Relaxed surfaces of ZnMg2As3Cs3 (C2/m)

Miller indices refer to the conventional cell with roughly a = 6.4 Å, b = 19.2 Å, c = 8.6 Å, beta = 90.1°. A slab's termination, or an adsorbate's site, needn't be the most stable one. Unless it was free, the lattice is the bulk crystal's, which may come from another functional.

A (001) slab (12 As, 12 Cs, 8 Mg and 4 Zn atoms), relaxed in r2SCAN+rVV10:
36
Lattice="6.389 0 0 -3.1945 9.6086 0 0 0 31.084" pbc="T T F"
Cs 4.807 3.161 8.147
Cs 1.613 6.448 8.147
Cs 1.578 0 8.181
As 1.57 3.172 9.808
As -1.624 6.437 9.808
As 4.882 0 9.854
Zn 0.003 1.614 11.249
Mg 3.195 1.59 11.249
Mg 0 4.795 11.249
Mg 3.194 4.814 11.249
Mg 0.001 8.019 11.249
Zn 3.197 7.995 11.249
As 1.512 0 12.653
As 4.819 3.173 12.696
As 1.624 6.435 12.696
Cs 4.807 0 14.287
Cs 1.586 3.166 14.322
Cs -1.609 6.443 14.322
Cs 1.573 0 16.797
Cs 4.795 3.166 16.762
Cs 1.6 6.443 16.762
As 4.868 0 18.431
As 1.561 3.173 18.388
As -1.633 6.435 18.388
Zn -0.011 1.614 19.835
Mg 3.185 1.59 19.835
Mg -0.008 4.795 19.835
Mg 3.186 4.814 19.835
Mg -0.009 8.019 19.835
Zn 3.183 7.995 19.835
As 1.499 0 21.23
As 4.81 3.172 21.276
As 1.616 6.437 21.276
Cs 4.802 0 22.903
Cs 1.573 3.161 22.937
Cs -1.622 6.448 22.937

A (010) slab (12 As, 12 Cs, 8 Mg and 4 Zn atoms), relaxed in r2SCAN+rVV10:
36
Lattice="6.389 0 0 -0.0087 8.5691 0 0 0 35.5973" pbc="T T F"
Cs 4.689 2.161 7.213
As 1.448 1.112 8.187
Mg 2.962 0.119 9.922
Zn 0.211 0.264 10.036
Cs 4.82 5.551 10.997
Cs 1.608 3.263 11.244
As 4.795 1.385 11.323
As 1.564 7.067 11.442
Mg -0.006 8.538 13.021
Mg 3.177 8.519 13.053
As 1.621 1.45 14.623
Cs 4.78 3.068 14.574
As 4.768 7.086 14.627
Cs 1.605 5.462 14.674
Mg -0.004 8.563 16.209
Zn 3.185 8.562 16.186
As 4.703 1.399 17.78
Cs 1.609 3.039 17.799
Cs 4.771 5.53 17.798
As 1.677 7.17 17.817
Zn 3.195 0.007 19.411
Mg 6.384 0.006 19.388
Cs 4.776 3.107 20.923
As 1.612 1.483 20.97
Cs 1.6 5.501 21.023
As 4.759 7.119 20.974
Mg 3.203 0.05 22.544
Mg 6.386 0.031 22.576
As 4.816 1.502 24.156
As 1.586 7.185 24.275
Cs 4.772 5.306 24.354
Cs 1.56 3.018 24.6
Zn 6.169 8.305 25.561
Mg 3.419 8.45 25.675
As 4.932 7.457 27.411
Cs 1.691 6.408 28.384

A (001) slab (18 As, 18 Cs, 12 Mg and 6 Zn atoms), relaxed in r2SCAN+rVV10 with the first 18 atoms held:
54
Lattice="6.389 0 0 -3.1945 9.6086 0 0 0 39.6531" pbc="T T F"
Cs 1.574 0 16.79
Cs 4.795 3.168 16.759
Cs 1.601 6.441 16.759
As 4.865 0 18.426
As 1.563 3.173 18.387
As -1.631 6.436 18.387
Zn -0.009 1.609 19.827
Mg 3.186 1.59 19.827
Mg -0.009 4.793 19.827
Mg 3.186 4.815 19.827
Mg -0.009 8.019 19.827
Zn 3.186 8 19.827
As 1.506 0 21.227
As 4.809 3.173 21.266
As 1.614 6.436 21.266
Cs 4.797 0 22.863
Cs 1.576 3.168 22.894
Cs -1.618 6.441 22.894
Cs 4.807 3.161 8.147
Cs 1.613 6.448 8.147
Cs 1.578 0 8.181
As 1.57 3.172 9.808
As -1.624 6.437 9.808
As 4.882 0 9.854
Zn 0.003 1.614 11.249
Mg 3.195 1.59 11.249
Mg 0 4.795 11.249
Mg 3.194 4.814 11.249
Mg 0.001 8.019 11.249
Zn 3.197 7.995 11.249
As 1.512 0 12.653
As 4.819 3.173 12.696
As 1.624 6.435 12.696
Cs 4.807 0 14.287
Cs 1.586 3.166 14.322
Cs -1.609 6.443 14.322
Cs 4.786 3.166 25.331
Cs 1.592 6.443 25.331
Cs 1.565 0 25.366
As 4.859 0 27
As 1.553 3.173 26.957
As -1.642 6.435 26.957
Zn -0.02 1.614 28.404
Mg 3.176 1.59 28.404
Mg -0.017 4.795 28.404
Mg 3.177 4.814 28.404
Mg -0.018 8.019 28.404
Zn 3.174 7.995 28.404
As 1.49 0 29.799
As 4.801 3.172 29.845
As 1.607 6.437 29.845
Cs 4.793 0 31.472
Cs 1.564 3.161 31.506
Cs -1.63 6.448 31.506
